Relaxed structures: amorphous SiO2/HfO2 with an oxide layer of 75% Al and 25% Ta

Each slab has the added oxide between SiO2 below and HfO2 above. Learned potentials melted, quenched and relaxed it. DFT then relaxed only its middle, for up to 12 steps.

A slab (Al6Hf24O110Si24Ta2), relaxed in r2SCAN:
166
Lattice="10.5 0 0 0 10.5 0 0 0 29" pbc="T T F"
O 7.251 0.693 5.378
O 0.292 7.362 5.409
O 4.544 0.043 5.462
O 1.915 9.595 5.534
O 9.718 9.804 5.494
O 3.735 7.748 5.604
O 0.119 4.393 5.827
O 5.562 2.706 5.852
Si 5.759 1.071 6.016
Si 0.486 8.895 5.979
Si 3.477 9.357 5.984
Si 8.717 0.44 6.11
O 9.642 1.796 6.109
O 4.323 5.068 6.109
Si 0.344 5.976 6.306
Si 3.5 6.407 6.566
Si 5.507 4.121 6.724
Si 10.071 3.192 6.821
O 1.92 6.02 6.783
O 6.832 5.11 6.856
O 9.479 6.137 7.235
O 5.866 0.78 7.612
O 8.721 3.647 7.586
O 0.529 8.757 7.613
O 3.595 9.379 7.613
O 8.28 10.356 7.582
Si 8.234 5.179 7.723
O 0.654 3.058 8.037
O 4.152 6.838 7.992
O 6.113 8.684 7.998
O 5.189 3.599 8.232
Si 6.819 10.139 8.265
Si 4.563 8.34 8.417
O 0.574 0.648 8.609
Si 0.458 9.596 8.985
Si 0.848 2.087 9.279
O 7.439 5.192 9.323
Si 6.16 3.866 9.538
O 9.629 9.092 9.732
O 7.314 2.758 9.836
O 2.313 2.039 9.926
O 6.798 10.35 9.866
O 4.413 8.412 9.993
O 1.671 9.224 9.976
O 10.183 2.726 10.206
Si 8.681 2.562 10.726
O 5.21 4.158 10.772
O 9.237 6.771 10.975
O 4.098 0.243 11.105
O 8.655 1.06 11.214
Al 7.981 5.643 11.197
Si 9.409 8.353 11.172
Si 2.918 1.358 11.294
Si 7.414 0.007 11.38
Si 4.29 9.139 11.427
Si 1.574 9.398 11.595
O 8.113 9.096 11.74
O 8.61 3.903 11.799
O 1.668 0.496 11.919
O 3.448 2.611 12.124
O 6.668 6.243 12.079
O 0.222 8.683 12.105
O 2.899 8.682 12.169
Si 4.557 3.806 12.29
O 5.525 8.654 12.307
O 6.522 0.665 12.518
O 3.749 5.089 12.87
Si 6.24 7.412 13.138
O 10.154 2.137 13.196
O 5.744 3.241 13.165
Si 9.354 3.505 13.354
O 7.53 7.917 13.937
O 10.051 4.718 14.081
Hf 6.624 1.764 14.224
O 5.098 6.888 14.165
Si 3.764 5.964 14.276
O 8.119 3.162 14.393
O 2.478 7.001 14.487
Al 10.103 1.088 14.635
O 0.554 10.117 14.662
O 8.432 0.593 14.925
Ta 1.663 8.667 15.139
O 3.169 9.715 15.07
Al 8.349 7.419 15.352
O 6.031 10.491 15.35
O 3.856 4.975 15.532
O 7.943 5.794 15.721
O 10.115 7.67 15.713
O 5.422 2.353 15.761
O 0.021 2.327 15.955
Hf 9.147 4.358 15.974
O 2.997 2.069 16.156
Al 7.573 10.166 16.151
Hf 4.317 0.433 16.253
Al 4.103 3.522 16.474
O 7.596 8.462 16.636
O 1.8 8.456 16.992
Ta 1.364 2.365 17.314
O 10.405 5.083 17.313
O 4.431 9.24 17.513
O 8.208 3.558 17.647
Hf 10.446 7.149 17.64
O 7.992 0.555 17.657
O 2.623 3.851 17.749
O 1.601 0.59 17.791
O 5.231 3.727 17.885
O 5.09 1.057 18.054
O 5.343 6.655 18.058
Hf 3.461 7.495 18.082
Al 6.956 7.496 18.112
O 8.498 6.612 18.204
Hf 6.725 2.272 18.298
O 1.738 6.476 18.253
O 0.568 3.03 18.915
O 10.207 8.801 18.88
O 6.831 8.86 19.225
Hf 1.562 4.773 19.307
Hf 8.548 4.871 19.308
Hf 5.308 4.981 19.413
Hf 4.957 10.071 19.391
Hf 8.56 10.061 19.382
Hf 1.494 10.009 19.458
O 3.187 8.607 19.629
O 6.888 3.571 19.793
O 3.442 5.692 19.826
O 3.253 0.631 19.945
O 10.292 0.586 19.945
O 6.847 0.831 19.912
O 10.324 5.739 19.904
O 6.931 6.064 19.922
O 1.589 4.761 21.544
O 5.089 4.758 21.542
O 8.586 4.761 21.545
O 1.59 10.011 21.541
O 5.087 10.008 21.542
O 8.586 10.01 21.54
O 1.589 2.037 21.737
O 5.088 2.034 21.737
O 8.587 2.037 21.736
O 1.587 7.286 21.735
O 5.088 7.283 21.736
O 8.587 7.285 21.736
Hf 3.337 0.92 22.028
Hf 6.837 0.92 22.027
Hf 10.338 0.923 22.023
Hf 3.336 6.169 22.025
Hf 6.837 6.169 22.027
Hf 10.337 6.171 22.028
Hf 1.589 3.506 23.128
Hf 5.089 3.505 23.125
Hf 8.588 3.506 23.127
Hf 1.589 8.756 23.124
Hf 5.088 8.754 23.126
Hf 8.588 8.756 23.123
O 3.338 4.797 23.498
O 6.835 4.796 23.5
O 10.337 4.799 23.5
O 3.337 10.046 23.5
O 6.838 10.047 23.498
O 10.337 10.049 23.493
O 3.338 2.356 23.554
O 6.838 2.356 23.553
O 10.338 2.358 23.552
O 3.337 7.605 23.55
O 6.838 7.606 23.552
O 10.338 7.609 23.551

A slab (Al6Hf24O110Si24Ta2), relaxed in r2SCAN:
166
Lattice="10.5 0 0 0 10.5 0 0 0 29" pbc="T T F"
O 6.674 5.241 5.316
O 9.338 4.465 5.456
O 8.583 6.984 5.545
O 5.724 2.921 5.56
O 5.652 0.36 5.689
O 0.932 2.723 5.832
O 3.814 4.537 5.771
O 0.122 8.522 5.787
O 7.84 9.416 5.784
Si 8.158 5.497 5.945
O 5.369 8.294 5.936
O 1.144 0.239 6.03
Si 5.435 4.437 6.015
O 3.397 1.702 6.123
O 3.029 6.829 6.152
Si 9.041 8.372 6.202
Si 5.002 1.686 6.306
Si 6.322 9.556 6.35
Si 0.051 3.935 6.41
Si 1.845 1.586 6.533
O 1.177 5.092 6.632
Si 1.333 9.261 6.634
Si 2.759 5.348 6.734
O 2.973 9.179 6.677
Si 4.019 7.942 6.768
O 5.596 4.886 7.577
O 8.157 5.403 7.573
O 9.838 3.473 7.805
O 8.956 8.503 7.824
O 5.412 1.902 7.851
O 6.14 9.698 7.968
O 1.737 1.59 8.153
O 4.577 7.365 8.204
O 0.969 8.95 8.191
O 3.217 5.222 8.316
Si 8.679 4.283 8.623
Si 4.744 5.787 8.63
Si 9.995 9.21 8.836
O 9.903 0.354 8.886
O 7.448 3.324 9.081
Si 6.229 2.27 9.198
Si 0.776 1.119 9.357
Si 6.126 9.949 9.553
O 6.862 0.887 9.781
O 9.342 4.953 9.965
O 0.518 2.439 10.242
O 5.081 2.868 10.153
O 5.134 5.711 10.161
O 9.761 8.587 10.26
O 6.856 8.718 10.323
O 4.669 10.129 10.294
O 1.537 0.073 10.365
O 2.822 3.152 11.531
Si 9.779 5.17 11.519
Si 4.434 2.914 11.628
Si 1.244 2.796 11.651
Si 5.01 5.804 11.78
O 10.34 6.67 11.834
Si 9.845 8.221 11.811
Si 6.791 8.323 11.908
Si 4.551 10.369 11.918
Si 1.525 10.404 11.98
O 0.392 4.109 12.098
O 6.229 6.816 12.191
O 4.729 1.449 12.287
O 5.105 4.248 12.321
O 3.625 6.405 12.341
O 8.441 5.015 12.444
O 8.34 8.323 12.444
O 3.039 9.926 12.415
O 0.456 9.252 12.458
O 1.155 1.407 12.552
O 5.722 9.403 12.554
Al 3.159 7.027 13.856
O 7.993 0.243 14.06
Ta 8.245 4.856 14.322
O 8.729 3.144 14.612
O 1.638 6.923 14.574
O 4.49 7.569 14.788
Al 8.842 1.431 14.958
O 6.598 5.131 15.103
O 4.861 2.655 15.155
O 9.443 5.914 15.235
O 5.108 10.468 15.181
Al 6.872 10.391 15.301
O 10.412 1.094 15.548
O 2.684 9.217 15.994
Hf 0.44 6.999 16.112
Al 4.401 1.31 16.171
Ta 4.475 8.781 16.223
O 7.556 1.283 16.335
Hf 5.198 4.136 16.274
O 6.847 8.966 16.365
Hf 1.171 0.021 16.485
O 2.68 1.392 16.479
O 10.453 8.831 16.587
O 3.639 5.045 16.922
O 4.62 0.011 17.592
O 4.443 2.666 17.749
O 6.701 3.693 17.729
O 1.417 6.345 17.695
O 4.424 7.647 17.691
O 9.333 6.78 17.886
Hf 8.027 8.475 17.941
O 9.272 3.499 18.02
O 6.816 6.75 18.006
Hf 8.1 1.794 18.186
Al 2.8 1.868 18.246
O 8.873 10.403 18.194
O 1.291 0.702 18.44
Al 2.57 5.08 18.375
O 1.866 3.352 18.475
Hf 7.96 5.181 18.452
O 6.554 8.885 19.285
O 6.532 1.59 19.433
Hf 5.363 3.36 19.446
Hf 5.29 7 19.385
Hf 0.147 3.574 19.537
Hf 0.261 6.948 19.471
O 1.193 8.657 19.51
Hf 5.143 10.306 19.487
O 3.987 5.175 19.624
Hf 10.425 10.177 19.558
O 3.805 1.598 19.88
O 9.513 1.72 19.92
O 6.535 5.05 19.862
O 1.319 5.251 19.872
O 9.174 8.498 19.91
O 9.287 5.16 19.987
O 4.105 8.648 20.03
O 5.132 3.385 21.592
O 10.383 3.399 21.598
O 5.139 6.881 21.599
O 10.391 6.905 21.608
O 5.138 10.382 21.597
O 10.389 10.391 21.601
O 2.602 3.388 21.785
O 7.855 3.395 21.791
O 2.609 6.891 21.796
O 7.861 6.894 21.803
O 2.608 10.389 21.793
O 7.858 10.389 21.797
Hf 3.719 1.639 22.073
Hf 8.968 1.644 22.078
Hf 3.723 5.138 22.075
Hf 8.973 5.144 22.087
Hf 3.724 8.639 22.08
Hf 8.977 8.644 22.092
Hf 1.135 3.392 23.181
Hf 6.38 3.388 23.18
Hf 1.14 6.894 23.191
Hf 6.386 6.886 23.188
Hf 1.135 10.393 23.186
Hf 6.384 10.387 23.184
O 2.278 1.643 23.603
O 5.083 1.639 23.55
O 7.525 1.64 23.603
O 10.334 1.651 23.552
O 2.284 5.138 23.602
O 5.087 5.131 23.553
O 7.53 5.137 23.612
O 10.342 5.148 23.561
O 2.284 8.644 23.608
O 5.089 8.635 23.558
O 7.53 8.64 23.614
O 10.34 8.652 23.572

A slab (Al6Hf24O110Si24Ta2), relaxed in r2SCAN:
166
Lattice="10.5 0 0 0 10.5 0 0 0 29" pbc="T T F"
O 9.456 5.36 5.404
O 6.75 5.894 5.425
O 4.896 7.964 5.399
O 4.37 0.25 5.7
O 0.571 7.324 5.7
O 1.628 4.806 5.786
O 2.514 9.02 5.801
O 4.18 5.397 5.858
Si 5.356 6.507 6.019
O 3.513 2.834 6.145
Si 0.357 5.767 6.139
Si 4.083 9.208 6.124
O 6.089 2.103 6.167
Si 8.049 5.33 6.231
O 0.042 10.028 6.154
Si 1.043 8.726 6.361
Si 4.574 1.642 6.518
Si 3.06 4.377 6.459
O 7.927 3.803 6.739
O 8.487 1.21 6.936
Si 7.349 2.369 7.147
Si 9.803 0.37 7.358
O 8.207 6.273 7.551
O 5.62 6.753 7.601
O 4.476 9.098 7.705
O 0.142 5.611 7.76
O 1.114 8.47 7.953
O 4.504 1.344 8.123
O 0.369 1.413 8.063
O 2.906 4.525 8.082
Si 4.758 7.742 8.539
O 9.441 9.755 8.487
O 6.78 2.412 8.683
Si 9.351 6.058 8.665
O 3.315 7.041 8.705
Si 0.017 8.71 9.111
Si 5.518 1.647 9.324
Si 2.835 5.603 9.324
Si 1.066 1.76 9.443
O 9.613 7.425 9.426
O 9.296 4.93 9.835
O 5.605 7.924 9.874
O 6.056 0.279 9.975
O 2.379 1.101 9.976
O 1.357 5.575 9.988
O 0.555 3.051 10.121
O 4.59 2.434 10.412
O 0.641 9.271 10.468
Si 0.209 4.602 10.584
O 3.767 5.22 10.575
Si 3.457 1.571 11.214
Si 6.019 7.688 11.418
Si 5.912 0.12 11.591
O 7.376 6.839 11.641
O 4.3 0.342 11.855
O 9.406 0.326 11.897
O 6.283 9.142 12.069
Al 10.459 9.462 12.097
O 6.911 1.177 12.249
O 0.211 4.67 12.169
Si 4.009 5.578 12.152
O 4.816 6.976 12.177
O 2.522 2.258 12.286
O 9.517 8.06 12.57
Si 8.448 1.228 12.804
O 8.975 2.765 12.756
O 4.809 4.368 12.781
Si 8.325 7.097 12.947
O 2.698 5.9 13.067
O 1.202 9.989 13.277
O 8.625 5.595 13.646
Ta 9.88 4.088 13.824
Al 2.157 1.885 13.933
O 7.435 7.604 14.224
O 3.162 8.284 14.192
O 5.403 2.057 14.327
Al 4.716 3.673 14.332
Si 2.343 6.841 14.34
O 8.424 0.805 14.369
O 0.808 7.341 14.352
Si 2.246 9.596 14.429
O 3.16 0.484 14.586
O 0.555 2.232 14.639
O 3.074 3.108 14.891
O 0.693 4.685 15.017
O 8.67 3.587 15.381
O 5.553 4.663 15.499
Al 7.297 8.82 15.54
O 6.012 10.029 15.634
Hf 7.485 5.688 15.69
Ta 4.93 1.011 15.75
O 2.697 6.193 15.786
Hf 9.199 1.718 15.927
Hf 10.323 7.889 15.976
O 8.937 9.249 15.962
O 1.614 9.489 15.959
O 9.193 6.353 16.341
Hf 1.653 3.528 16.364
O 6.639 7.446 16.509
O 5.489 2.306 17.01
O 3.642 0.64 17.319
O 0.467 2.029 17.276
Al 5.202 4.283 17.271
O 8.113 1.244 17.434
Al 2.649 9.695 17.418
O 3.396 3.586 17.488
O 7.012 4.944 17.51
O 0.825 7.651 17.676
O 1.185 4.891 17.84
O 4.564 5.92 17.8
Hf 2.689 6.405 17.782
O 3.651 8.306 17.767
Hf 5.609 7.74 18.169
O 6.609 9.35 18.616
Hf 4.205 2.127 18.841
O 1.672 9.953 18.828
Hf 0.483 1.117 19.109
O 5.386 3.793 19.136
O 9.595 9.858 19.099
Hf 7.643 0.407 19.187
O 8.992 4.287 19.37
Hf 0.07 5.311 19.432
Hf 7.047 4.814 19.493
Hf 0.437 8.471 19.468
O 5.873 1.36 19.733
O 2.283 1.922 19.709
O 6.18 6.666 19.748
O 1.94 6.836 19.748
O 9.538 6.969 19.772
O 9.272 1.701 19.881
O 0.552 0.264 21.436
O 4.062 0.264 21.437
O 7.553 0.262 21.44
O 0.552 5.514 21.436
O 4.059 5.515 21.438
O 7.553 5.511 21.439
O 0.551 2.787 21.628
O 4.054 2.789 21.63
O 7.551 2.787 21.636
O 0.554 8.038 21.628
O 4.056 8.039 21.631
O 7.554 8.037 21.634
Hf 2.304 1.675 21.919
Hf 5.803 1.671 21.925
Hf 9.301 1.672 21.922
Hf 2.304 6.924 21.919
Hf 5.805 6.922 21.923
Hf 9.303 6.923 21.921
Hf 0.553 4.258 23.017
Hf 4.054 4.258 23.02
Hf 7.552 4.258 23.023
Hf 0.555 9.508 23.018
Hf 4.057 9.508 23.02
Hf 7.555 9.507 23.023
O 2.305 0.301 23.388
O 5.804 0.298 23.398
O 9.304 0.3 23.395
O 2.301 3.111 23.444
O 5.8 3.108 23.45
O 9.304 3.11 23.447
O 5.803 5.548 23.397
O 2.302 5.551 23.389
O 9.302 5.55 23.394
O 2.304 8.361 23.445
O 5.805 8.357 23.449
O 9.307 8.36 23.446

A slab (Al6Hf24O110Si24Ta2), relaxed in r2SCAN:
166
Lattice="10.5 0 0 0 10.5 0 0 0 28" pbc="T T F"
O 3.771 7.743 5.012
O 9.585 5.311 5.116
O 9.465 2.635 5.239
O 9.933 0.17 5.29
O 1.26 6.575 5.289
O 5.697 9.625 5.293
O 1.648 9.165 5.39
O 7.476 1.032 5.653
Si 2.315 7.725 5.708
O 9.752 8.157 5.669
O 6.062 6.858 5.783
Si 5.131 8.196 5.799
Si 10.224 6.617 5.854
Si 9.016 1.282 6.007
O 4.958 1.707 5.989
Si 9.757 3.975 6.044
Si 0.182 9.459 6.006
Si 6.038 0.501 6.116
O 5.662 4.224 6.358
O 0.708 3.971 6.761
Si 4.71 3.021 6.927
O 3.136 3.356 6.955
Si 5.891 5.716 6.957
O 8.655 4.036 7.232
O 2.402 7.455 7.319
O 9.818 6.382 7.425
O 4.741 8.423 7.37
O 9.345 1.273 7.627
O 0.458 9.829 7.582
O 6.136 0.165 7.675
Si 1.774 3.389 7.826
O 4.539 5.926 7.849
O 7.151 5.95 7.946
Si 8.667 5.42 8.066
Si 3.788 7.325 8.126
O 1.317 1.88 8.257
Si 0.189 0.711 8.416
O 5.104 2.772 8.472
O 1.958 4.211 9.215
Si 6.416 10.337 9.223
O 3.424 7.79 9.6
O 6.942 1.284 9.746
O 8.91 5.597 9.665
O 7.557 9.337 9.799
Si 5.823 2.435 9.89
O 5.084 9.752 9.91
O 10.483 0.473 9.981
O 6.532 3.809 10.35
Si 3.726 9.103 10.492
Si 2.547 4.191 10.743
O 4.064 4.833 10.669
O 6.466 6.291 10.721
O 2.747 10.372 10.676
Si 8.089 6.265 10.895
O 4.864 1.913 11.04
Si 5.623 4.937 11.101
Si 9.984 0.86 11.446
Si 7.841 9.187 11.414
O 9.379 2.385 11.491
O 2.452 2.744 11.476
O 8.524 7.709 11.456
Al 3.382 1.25 11.559
O 1.657 5.163 11.72
O 3.744 8.364 11.948
O 8.938 10.258 11.915
O 8.558 5.263 12.118
O 6.621 9.434 12.441
O 0.603 0.862 12.65
O 5.819 4.722 12.661
Ta 8.867 3.612 12.844
O 3.978 0.172 13.114
Si 3.401 9.092 13.334
O 7.463 2.566 13.438
O 0.293 3.352 13.535
Hf 1.64 5.166 13.661
Al 5.703 10.134 13.718
O 3.498 5.918 13.879
Si 0.535 1.758 13.993
Al 4.852 4.77 14.03
O 2.013 8.713 13.997
O 4.23 3.183 14.431
O 4.66 8.658 14.368
O 0.316 6.335 14.566
O 1.992 1.695 14.673
O 8.79 4.245 14.783
O 9.785 1.363 14.999
O 6.377 0.56 15.057
Si 2.983 2.804 15.348
O 5.637 5.734 15.284
Al 4.341 7.088 15.271
Al 1.185 7.808 15.297
Hf 7.546 2.607 15.446
O 2.101 4.188 15.519
O 0.138 9.203 15.803
O 2.695 7.073 16.002
Hf 9.454 5.513 16.304
Ta 9.697 0.006 16.68
O 3.286 2.175 16.811
O 6.003 2.562 16.757
O 7.934 9.551 16.79
O 7.979 6.771 16.934
O 5.018 7.517 16.913
O 8.22 1.474 17.027
O 0.491 6.905 16.979
Hf 6.235 0.356 17.111
O 7.924 4.236 17.052
O 4.289 10.304 17.237
O 0.851 1.025 17.299
O 4.18 4.892 17.312
Hf 6.126 5.682 17.34
O 0.239 4.356 17.414
Hf 2.189 5.503 17.356
Al 2.654 0.532 17.612
O 2.338 9.389 18.298
O 9.796 9.572 18.415
Hf 0.852 2.733 18.544
Hf 4.316 3.182 18.473
Hf 7.89 8.197 18.452
Hf 4.363 8.543 18.462
Hf 7.587 2.88 18.565
Hf 0.751 8.136 18.615
O 6.193 9.44 18.654
O 2.427 4.056 18.781
O 6.062 4.238 18.862
O 2.505 6.887 18.917
O 6.043 1.588 18.975
O 6.211 6.93 18.998
O 2.659 1.579 19.065
O 9.511 2.152 19.07
O 9.524 7.044 19.111
O 0.809 2.876 20.661
O 4.314 2.875 20.654
O 7.813 2.876 20.657
O 0.814 8.127 20.671
O 4.316 8.127 20.671
O 7.817 8.13 20.672
O 0.813 0.349 20.858
O 4.313 0.348 20.857
O 7.813 0.348 20.865
O 0.815 5.601 20.858
O 4.315 5.601 20.854
O 7.814 5.603 20.859
Hf 2.563 1.465 21.141
Hf 6.063 1.464 21.142
Hf 9.562 1.466 21.146
Hf 2.565 6.718 21.152
Hf 6.064 6.719 21.151
Hf 9.565 6.719 21.153
Hf 0.813 4.129 22.245
Hf 4.313 4.128 22.239
Hf 7.812 4.128 22.243
Hf 0.813 9.383 22.253
Hf 4.313 9.382 22.254
Hf 7.813 9.38 22.257
O 2.564 2.836 22.61
O 6.062 2.834 22.612
O 9.56 2.836 22.618
O 2.563 8.089 22.625
O 6.065 8.086 22.627
O 9.566 8.088 22.628
O 2.563 0.032 22.675
O 6.06 0.029 22.678
O 9.564 0.031 22.679
O 2.565 5.277 22.672
O 6.061 5.275 22.672
O 9.563 5.276 22.673

A slab (Al6Hf24O110Si24Ta2), relaxed in r2SCAN:
166
Lattice="10.5 0 0 0 10.5 0 0 0 29" pbc="T T F"
O 0.125 0.099 5.27
O 0.422 7.996 5.327
O 2.744 9.601 5.477
O 8.546 9.056 5.574
O 8.246 1.367 5.694
Si 1.164 9.407 5.736
O 8.871 6.288 5.837
O 7.656 3.997 5.878
Si 9.131 0.048 5.976
Si 9.46 7.758 6.057
O 4.395 0.877 6.426
O 6.388 6.367 6.414
O 4.925 8.612 6.492
Si 7.702 5.45 6.613
Si 7.792 2.586 6.684
Si 3.871 9.848 6.662
O 3.899 6.18 7.134
O 3.931 3.467 7.238
Si 5.206 7.167 7.175
O 6.352 2.299 7.338
O 1.158 9.436 7.347
Si 4.771 2.083 7.47
O 9.299 10.493 7.606
O 9.624 7.905 7.693
O 8.867 2.793 7.895
Si 3.706 4.853 8.07
O 7.91 5.144 8.219
Si 10.282 9.322 8.153
O 3.472 9.816 8.249
O 5.641 7.363 8.739
O 2.251 5.004 8.768
O 10.218 4.778 8.912
O 4.45 1.598 8.983
Si 8.786 3.986 9.006
O 4.843 4.92 9.239
Si 4.139 0.09 9.523
O 10.363 9.602 9.739
Si 1.021 5.037 9.807
Si 5.462 6.258 9.904
O 5.59 9.942 9.913
O 8.025 0.413 10.242
O 1.224 6.486 10.486
O 8.658 3.549 10.555
O 6.854 5.838 10.649
Si 9.588 0.197 10.664
O 10.393 1.573 10.691
O 3.225 0.008 10.826
Si 6.815 10.066 10.93
O 0.824 3.944 11.02
O 4.474 6.776 11.102
O 7.452 8.602 11.317
Si 10.029 3.015 11.366
O 9.74 7.509 11.697
Si 0.815 7.164 11.892
Si 6.872 5.396 12.18
O 1.731 8.461 12.211
O 9.499 10.064 12.181
Si 8.771 8.617 12.268
Al 2.991 9.605 12.258
O 6.405 0.131 12.392
O 5.982 4.059 12.404
Si 4.575 7.079 12.695
O 9.643 2.847 12.897
O 4.483 8.699 12.883
O 8.251 5.404 13.011
O 0.837 6.155 13.13
O 6.103 6.569 13.106
O 3.483 2.862 13.499
O 3.544 6.359 13.642
O 3.406 0.23 13.657
O 8.362 8.278 13.835
Ta 5.239 3.437 14.024
Hf 5.425 10.258 14.039
O 1.204 1.507 14.202
Si 2.765 1.629 14.305
O 5.73 1.686 14.362
Al 10.132 2.137 14.379
Al 1.963 6.381 14.386
Ta 8.081 6.543 14.546
O 6.886 3.929 15.139
O 8.981 0.962 15.168
O 4.475 4.5 15.436
O 1.597 7.78 15.387
O 1.788 5.099 15.613
O 9.502 6.089 15.562
O 3.277 1.722 15.827
O 9.936 3.286 15.763
O 6.747 6.602 15.845
O 5.831 9.656 15.904
Hf 7.942 2.441 16.342
Al 9.331 10.337 16.537
Al 3.142 4.8 16.743
Hf 0.083 4.865 16.789
Hf 6.013 5.047 16.816
Si 1.171 8.224 16.838
O 6.166 1.992 16.933
O 8.167 9.075 16.905
O 0.501 9.748 16.901
Al 4.446 2.006 17.047
O 4.121 6.177 17.327
Si 6.6 9.256 17.323
O 7.911 4.182 17.424
O 8.934 1.122 17.726
O 4.275 3.659 17.682
O 0.232 7.173 17.689
O 2.548 8.51 17.767
O 1.849 4.552 17.975
O 5.8 8.045 18.094
O 3.866 0.957 18.311
O 6.505 10.348 18.55
O 10.027 4.305 18.727
Hf 2.092 10.389 18.743
Hf 4.059 7.52 18.804
O 6.221 5.157 18.925
O 0.918 1.437 19.118
Hf 8.095 4.344 19.439
Hf 9.622 0.744 19.63
Hf 5.236 0.678 19.723
Hf 4.617 4.118 19.68
Hf 10.094 7.663 19.718
O 0.711 9.37 19.698
O 5.835 2.544 19.884
Hf 1.227 4.355 19.853
O 3.609 9.595 19.995
O 3.618 5.953 20.053
O 8.609 6.165 20.116
O 8.757 9.463 20.14
O 8.644 2.494 20.174
O 2.982 3.006 20.168
O 0.916 6.228 20.175
O 4.686 0.817 21.773
O 9.938 0.819 21.785
O 4.686 4.324 21.778
O 9.938 4.321 21.786
O 4.686 7.817 21.775
O 9.939 7.816 21.785
O 2.159 0.817 21.971
O 7.411 0.819 21.975
O 2.157 4.321 21.965
O 7.412 4.319 21.975
O 2.156 7.815 21.971
O 7.41 7.819 21.977
Hf 3.275 2.57 22.253
Hf 8.528 2.568 22.265
Hf 3.277 6.069 22.258
Hf 8.528 6.07 22.269
Hf 3.274 9.566 22.255
Hf 8.526 9.569 22.267
Hf 0.694 0.817 23.366
Hf 5.937 0.817 23.359
Hf 0.694 4.318 23.366
Hf 5.94 4.319 23.363
Hf 0.692 7.816 23.369
Hf 5.936 7.818 23.363
O 4.644 2.57 23.727
O 9.898 2.568 23.74
O 4.642 6.077 23.736
O 9.896 6.074 23.745
O 4.643 9.57 23.728
O 9.899 9.57 23.738
O 1.841 2.571 23.782
O 7.085 2.568 23.787
O 1.84 6.064 23.789
O 7.084 6.067 23.791
O 1.842 9.565 23.788
O 7.085 9.569 23.791
